Relaxed structures from a DFT study of vanadium (V, which isn't a vacancy) on Al's site in Al2O3 (R-3c)

They can include metastable forms, forms that only their symmetry keeps from distorting, and reference structures, such as a clean host or a free molecule. Many lattices were held, and may come from another functional. Learned potentials proposed many of the starting structures, and made any amorphous part.

A supercell with the defect (75 Al, 114 O and 1 V atoms, charge +2), relaxed in r2SCAN:
190
Lattice="4.7596 10.9917 -4.3321 7.1393 -9.6178 -4.3321 -11.8989 -1.374 -4.3321" pbc="T T T"
Al 0 0.001 -11.086
Al 0.007 -2.754 -10.597
Al -2.379 1.383 -10.597
Al 2.375 1.376 -10.587
O -0.918 4.13 -9.751
O -3.105 5.389 -9.753
O -3.112 -5.381 -9.744
O -0.923 -4.118 -9.74
O -3.111 -2.861 -9.749
O 1.649 -2.864 -9.745
O -0.726 -1.263 -9.749
O 4.027 -1.266 -9.742
O -3.303 0.003 -9.75
O 1.455 -0.004 -9.744
O 6.216 -0.003 -9.75
O -0.733 1.26 -9.74
O 4.026 1.261 -9.743
O -3.105 2.86 -9.746
O 1.65 2.863 -9.746
Al -2.38 -1.374 -8.981
Al -4.769 -5.496 -8.909
Al 0.006 -5.501 -8.913
Al 2.383 -1.382 -8.909
Al 7.136 -1.375 -8.907
Al 4.761 2.745 -8.902
Al -4.755 2.755 -8.909
Al 0.001 2.756 -8.913
Al -2.394 6.869 -8.906
Al -4.759 -8.237 -8.415
Al -2.388 -4.146 -8.447
Al 2.392 -4.131 -8.437
Al -4.778 0.018 -8.447
Al 0.024 0.006 -8.447
Al 4.753 -0.002 -8.415
Al 9.519 0 -8.422
Al -2.379 4.137 -8.436
Al 2.383 4.104 -8.419
Al -4.762 8.243 -8.422
O -3.841 -9.615 -7.579
O -6.409 -8.353 -7.581
O -1.656 -8.353 -7.578
O 0.73 -6.767 -7.581
O -4.028 -6.745 -7.578
O -6.213 -5.481 -7.578
O -1.454 -5.488 -7.577
O 3.308 -5.507 -7.592
O 0.743 -4.256 -7.591
O -4.02 -4.211 -7.567
O 5.486 -4.227 -7.585
O -6.437 -2.638 -7.591
O -1.629 -2.626 -7.594
O 3.093 -2.64 -7.578
O 7.867 -2.634 -7.585
O -3.84 -1.399 -7.594
O 0.896 -1.376 -7.567
O 5.678 -1.373 -7.581
O 10.441 -1.373 -7.583
O -6.407 -0.119 -7.576
O -1.672 -0.098 -7.595
O 3.095 -0.116 -7.578
O 7.868 -0.112 -7.583
O -4.017 1.464 -7.567
O 0.719 1.485 -7.577
O 5.487 1.481 -7.579
O 10.247 1.485 -7.584
O -6.208 2.739 -7.578
O 3.302 2.743 -7.578
O 8.063 2.747 -7.586
O -1.447 2.771 -7.591
O -4.021 3.999 -7.578
O 0.734 4.016 -7.581
O 5.491 4.004 -7.579
O -6.41 5.605 -7.582
O -1.645 5.619 -7.592
O 3.116 5.602 -7.575
O -3.843 6.864 -7.585
O 0.934 6.886 -7.601
O -6.413 8.131 -7.585
O -1.678 8.137 -7.573
O -4.039 9.73 -7.579
Al -4.833 -2.766 -6.773
Al 0.052 -2.802 -6.773
Al 9.519 -2.749 -6.754
Al -2.36 1.446 -6.773
Al 7.138 1.374 -6.754
Al -7.134 -6.866 -6.747
Al -2.378 -6.869 -6.739
Al 2.382 -6.873 -6.742
Al 4.753 -2.745 -6.747
Al -7.14 1.372 -6.739
Al 2.377 1.375 -6.739
Al -4.76 5.489 -6.747
Al 0 5.499 -6.742
Al 4.767 5.476 -6.722
Al -2.402 9.621 -6.722
Al -4.751 -5.499 -6.256
Al 0.004 -5.516 -6.259
Al 4.76 -5.49 -6.255
Al -7.16 -1.368 -6.259
Al 2.378 -1.364 -6.255
Al 7.13 -1.377 -6.265
Al -4.768 2.742 -6.256
Al 4.759 2.743 -6.255
Al -9.516 2.75 -6.255
Al 0.014 2.762 -6.259
Al -2.386 6.868 -6.255
Al 7.143 6.866 -6.255
Al 2.374 -9.621 -6.233
V -2.379 -1.375 -6.242
Al 2.384 6.867 -6.233
O 4.031 -9.731 -5.425
O 1.652 -8.133 -5.42
O 6.408 -8.13 -5.417
O -0.922 -6.869 -5.41
O 3.838 -6.874 -5.427
O -3.1 -5.596 -5.412
O 1.65 -5.606 -5.419
O 6.408 -5.604 -5.409
O -5.461 -3.989 -5.41
O -0.72 -3.988 -5.421
O 4.024 -4.009 -5.421
O -8.061 -2.749 -5.418
O -3.218 -2.722 -5.447
O 1.424 -2.735 -5.41
O 6.214 -2.745 -5.414
O -10.25 -1.487 -5.419
O -5.474 -1.504 -5.421
O 4.021 -1.486 -5.419
O -0.794 -1.425 -5.447
O -3.128 0.025 -5.447
O -7.868 0.11 -5.41
O 1.635 0.114 -5.412
O 6.414 0.11 -5.408
O -10.441 1.378 -5.411
O -5.676 1.36 -5.412
O -0.946 1.371 -5.421
O 3.834 1.371 -5.414
O -7.865 2.635 -5.414
O -3.104 2.601 -5.411
O 1.649 2.636 -5.411
O 6.414 2.637 -5.412
O -5.484 4.226 -5.419
O -0.731 4.233 -5.419
O 4.033 4.23 -5.411
O -3.3 5.49 -5.421
O 1.457 5.498 -5.419
O 6.221 5.495 -5.41
O -0.727 6.761 -5.427
O 4.033 6.759 -5.418
O 1.651 8.357 -5.424
O 6.406 8.357 -5.427
O 3.835 9.618 -5.425
Al 4.759 -8.241 -4.575
Al 2.387 -4.133 -4.574
Al -9.523 0 -4.57
Al 4.751 -0.003 -4.581
Al -2.374 4.134 -4.575
Al 2.381 4.125 -4.57
Al 4.761 8.242 -4.575
Al -2.337 -4.176 -4.528
Al -4.828 -0.01 -4.528
Al 0.025 0.065 -4.527
Al 2.381 -6.871 -4.09
Al 4.745 -2.754 -4.104
Al -7.157 1.379 -4.087
Al 2.393 1.386 -4.087
Al 0 5.498 -4.09
Al 4.764 5.491 -4.083
Al -4.82 -2.758 -4.041
Al 0.039 -2.795 -4.041
Al -2.359 1.431 -4.042
O 3.115 -5.386 -3.253
O -1.638 -2.851 -3.273
O 3.095 -2.86 -3.26
O -4.031 -1.279 -3.272
O 0.708 -1.259 -3.269
O -1.472 0.008 -3.272
O -4.023 1.243 -3.27
O 0.93 -4.148 -3.241
O -6.226 -0.004 -3.243
O 3.293 0.002 -3.249
O 0.729 1.272 -3.243
O -1.634 2.88 -3.242
O 3.112 2.862 -3.246
O 0.926 4.128 -3.247
O 3.112 5.385 -3.247
Al -2.38 -1.374 -2.402
Al 2.376 -1.375 -2.409
Al 0.013 2.765 -2.39
Al -0.001 0.006 -1.9
